Relaxed structures: P63/mmc Hf(0001) on Pm-3m TmTl(110)

12 cells of Hf(0001) on 5 of TmTl(110), with [1-210] along [1-1-2]; the film is strained by −2.9% and −4.9% in the plane and +1.5% along its normal. The learned potential PET-MAD placed the film on the substrate, for up to three pairs of terminations. DFT then relaxed up to 6 Å on each side of the interface, with the rest of the substrate held and the rest of the film rigid, and the same atoms of each slab alone.

The interface (Hf60Tl25Tm25), relaxed in r2SCAN+rVV10:
110
Lattice="-7.4147 5.243 0 -3.7073 -10.4859 0 0 0 38.4" pbc="T T F"
Tl -5.569 -7.856 7.248
Tl -9.276 -2.613 7.248
Tl -5.569 -2.613 7.248
Tl -1.862 -2.613 7.248
Tl -5.569 2.63 7.248
Tm -3.715 -10.476 7.347
Tm -7.423 -5.233 7.347
Tm -3.715 -5.233 7.347
Tm -7.423 0.01 7.347
Tm -3.715 0.01 7.347
Tm -7.418 -7.859 10.074
Tm -3.711 -7.859 10.074
Tl -9.27 -5.234 10.054
Tl -5.563 -5.234 10.054
Tl -1.856 -5.234 10.054
Tm -7.418 -2.616 10.074
Tm -3.711 -2.616 10.074
Tl -5.563 0.009 10.054
Tl -1.856 0.009 10.054
Tm -7.418 2.627 10.074
Tl -5.561 -7.864 12.752
Tm -7.415 -5.243 12.752
Tm -3.707 -5.243 12.752
Tl -9.268 -2.622 12.752
Tl -5.561 -2.622 12.752
Tl -1.854 -2.622 12.752
Tm -7.415 0 12.752
Tm -3.707 0 12.752
Tm 0 0 12.752
Tl -5.561 2.622 12.752
Tl -5.568 -5.247 15.337
Tm -3.692 -7.858 15.421
Tl -9.328 -5.258 15.355
Tm -7.447 -2.624 15.393
Tl -9.226 0.01 15.363
Tl -5.591 -0.002 15.358
Tl -1.827 0.007 15.37
Tm -3.723 -2.587 15.454
Tm -3.7 2.582 15.458
Tm -7.43 2.621 15.569
Tl -5.372 -7.635 18.038
Tm -7.538 -5.36 17.985
Tm -3.6 -5.113 18.012
Tl -5.776 -2.839 17.991
Tl -9.253 -2.61 18.063
Tm -3.723 -0.02 18.078
Tm -3.762 -10.414 18.195
Tl -1.881 -2.547 18.198
Tm -7.378 -0.043 18.172
Tl -5.559 2.544 18.18
Hf -5.588 -5.277 20.726
Hf -7.43 2.582 20.725
Hf -5.92 -8.425 20.795
Hf -3.126 -7.013 20.764
Hf -8.023 -3.548 20.763
Hf -5.222 -2.181 20.783
Hf -8.363 -6.575 20.88
Hf -2.772 -4.015 20.91
Hf -2.437 -0.853 20.882
Hf -5.031 0.783 20.867
Hf -10.797 -4.842 21.129
Hf -7.772 -0.515 21.109
Hf -4.886 -6.928 23.281
Hf -1.76 -2.541 23.323
Hf -2.143 -5.62 23.43
Hf -7.369 -5.174 23.375
Hf -4.584 -3.857 23.355
Hf -9.758 -3.36 23.369
Hf -6.995 -2.159 23.394
Hf -4.277 -0.812 23.383
Hf -6.738 0.979 23.414
Hf -3.94 2.243 23.359
Hf -6.418 3.953 23.402
Hf -1.502 0.534 23.452
Hf -5.891 -8.348 25.989
Hf -3.11 -7.038 25.989
Hf -8.362 -6.601 25.989
Hf -5.582 -5.29 25.989
Hf -10.834 -4.853 25.989
Hf -2.801 -3.979 25.989
Hf -8.053 -3.542 25.989
Hf -5.273 -2.231 25.989
Hf -2.492 -0.921 25.989
Hf -7.744 -0.484 25.989
Hf -4.964 0.827 25.989
Hf -7.435 2.574 25.989
Hf -4.893 -6.941 28.581
Hf -2.112 -5.63 28.581
Hf -7.364 -5.193 28.581
Hf -4.583 -3.882 28.581
Hf -9.836 -3.445 28.581
Hf -1.803 -2.572 28.581
Hf -7.055 -2.135 28.581
Hf -4.275 -0.824 28.581
Hf -1.494 0.487 28.581
Hf -6.746 0.924 28.581
Hf -3.966 2.234 28.581
Hf -6.437 3.982 28.581
Hf -5.895 -8.363 31.058
Hf -3.114 -7.052 31.058
Hf -8.366 -6.615 31.058
Hf -5.586 -5.305 31.058
Hf -10.838 -4.868 31.058
Hf -2.805 -3.994 31.058
Hf -8.057 -3.557 31.058
Hf -5.277 -2.246 31.058
Hf -2.496 -0.935 31.058
Hf -7.748 -0.498 31.058
Hf -4.968 0.812 31.058
Hf -7.439 2.56 31.058

The strained slab of P63/mmc Hf(0001) alone (Hf60), relaxed in r2SCAN+rVV10:
60
Lattice="-7.4147 5.243 0 -3.7073 -10.4859 0 0 0 24" pbc="T T F"
Hf -5.936 -8.351 6.945
Hf -3.156 -7.04 6.946
Hf -8.409 -6.602 6.948
Hf -5.627 -5.291 6.947
Hf -10.88 -4.855 6.945
Hf -2.848 -3.982 6.943
Hf -8.099 -3.544 6.944
Hf -5.319 -2.234 6.946
Hf -2.538 -0.922 6.949
Hf -7.79 -0.485 6.949
Hf -5.01 0.825 6.943
Hf -7.481 2.572 6.945
Hf -4.92 -6.92 9.365
Hf -2.14 -5.608 9.365
Hf -7.391 -5.171 9.366
Hf -4.609 -3.861 9.366
Hf -9.862 -3.425 9.364
Hf -1.83 -2.552 9.364
Hf -7.083 -2.114 9.365
Hf -4.303 -0.802 9.365
Hf -1.52 0.509 9.366
Hf -6.772 0.946 9.366
Hf -3.993 2.255 9.364
Hf -6.466 4.004 9.365
Hf -5.905 -8.323 12.003
Hf -3.125 -7.012 12.003
Hf -8.377 -6.575 12.003
Hf -5.596 -5.264 12.003
Hf -10.848 -4.827 12.003
Hf -2.816 -3.954 12.003
Hf -8.068 -3.517 12.003
Hf -5.287 -2.206 12.003
Hf -2.507 -0.895 12.003
Hf -7.759 -0.458 12.003
Hf -4.978 0.852 12.003
Hf -7.45 2.6 12.003
Hf -4.907 -6.915 14.595
Hf -2.127 -5.604 14.595
Hf -7.378 -5.167 14.595
Hf -4.598 -3.857 14.595
Hf -9.85 -3.42 14.595
Hf -1.817 -2.546 14.595
Hf -7.07 -2.109 14.595
Hf -4.289 -0.798 14.595
Hf -1.509 0.512 14.595
Hf -6.761 0.949 14.595
Hf -3.98 2.26 14.595
Hf -6.452 4.008 14.595
Hf -5.909 -8.337 17.072
Hf -3.129 -7.027 17.072
Hf -8.381 -6.59 17.072
Hf -5.6 -5.279 17.072
Hf -10.852 -4.842 17.072
Hf -2.82 -3.968 17.072
Hf -8.072 -3.531 17.072
Hf -5.291 -2.221 17.072
Hf -2.511 -0.91 17.072
Hf -7.763 -0.473 17.072
Hf -4.982 0.838 17.072
Hf -7.454 2.586 17.072
